Relaxed structures: P63/mmc Sc2O2S(0001) on P63/mmc MoTe2(0001)

1 cell of Sc2O2S(0001) on 1 of MoTe2(0001), with [2-1-10] along [11-20]; the film is strained by +0.5% and +0.5% in the plane and −0.3% along its normal. The learned potential PET-MAD placed the film on the substrate, for up to three pairs of terminations. DFT then relaxed up to 6 Å on each side of the interface, with the rest of the substrate held and the rest of the film rigid, and the same atoms of each slab alone.

The strained slab of P63/mmc Sc2O2S(0001) alone (6 O, 3 S and 6 Sc atoms), relaxed in r2SCAN+rVV10:
15
Lattice="3.5458 0 0 -1.7729 3.0708 0 0 0 30.24" pbc="T T F"
O 0.007 0.086 6.541
Sc 0.006 2.135 7.109
S 1.779 1.108 8.89
Sc 0.007 2.132 10.674
O 0.007 0.085 11.187
O 0.007 2.132 12.81
Sc 0.007 0.085 13.329
S 1.78 1.109 15.12
Sc 0.007 0.085 16.911
O 0.007 2.132 17.43
O 0.002 0.085 19.055
Sc 0.003 2.13 19.566
S 1.776 1.108 21.35
Sc 0.003 2.132 23.13
O 0.004 0.086 23.699
